Crystal record: CoRh3Sb4P4 (P1)

This crystal was derived from RhAsP (P21/c; itself a constructed crystal) by replacing 25% of the Rh by Co in an ordered pattern, then replacing As by Sb.

Structure relaxed by r2SCAN in the program VASP. Also run on that structure: the hybrid HSE06 (VASP). Relaxed separately: PBEsol (GPAW) and the machine-learned potential MACE-MPA-0.

Computing times, on virtual CPUs of a shared AMD EPYC server
Method | k-points | One run
r2SCAN (VASP) | 6×5×6 | not given
r2SCAN (GPAW) | 6×5×6 | 18 min on 8 CPUs
PBEsol (GPAW) | 6×5×6 | 5.9 min on 8 CPUs
MVS (VASP) | 6×5×6 | not given
r2SCANh (VASP) | 3×3×3 | not given
HSE06 (VASP) | 3×3×3 | not given
MACE-MPA-0 | n/a | under 1 s on 1 CPU
One run is the wall time to compute the 12-atom cell from scratch, at fixed geometry with those k-points, plus any analysis of its bands, orbitals and charges, which differs between methods.

The properties listed below are for a state with no moment on Co. Spin-orbit coupling is left out of the properties listed below, though the crystal holds Sb. The formation energy's elemental references include orthorhombic P.

The crystal is triclinic, P1 (No. 1), with a = 6.137 Å, b = 6.188 Å, c = 6.200 Å, α = 113.9°, β = 90.0°, γ = 90.0°. Its sites are P (0.866, 0.847, 0.160), (0.133, 0.139, 0.824), (0.363, 0.149, 0.327), (0.647, 0.849, 0.674); Sb (0.369, 0.660, 0.857), (0.624, 0.341, 0.141), (0.877, 0.352, 0.646), (0.122, 0.663, 0.368); Co (0.982, 0.798, 0.798); Rh (0.015, 0.205, 0.203), (0.484, 0.205, 0.704), (0.518, 0.793, 0.296).

Band gap (eV): r2SCAN gives 0.43, HSE06 gives 0.59, PBEsol gives 0.30
Formation energy (eV/atom): r2SCAN gives −0.542, PBEsol gives −0.566, MACE-MPA-0 gives −0.471
Volume per atom (Å³): r2SCAN gives 17.94, PBEsol gives 17.64, MACE-MPA-0 gives 18.27
Bulk modulus (GPa): MACE-MPA-0 gives 122
Harmonic-mean electron mass (m_e): PBEsol gives 0.646

In r2SCAN the gap is nearly direct; the conduction edge is mainly Rh d and Co d.

At 0 K, MACE-MPA-0 finds no imaginary vibration at the zone centre.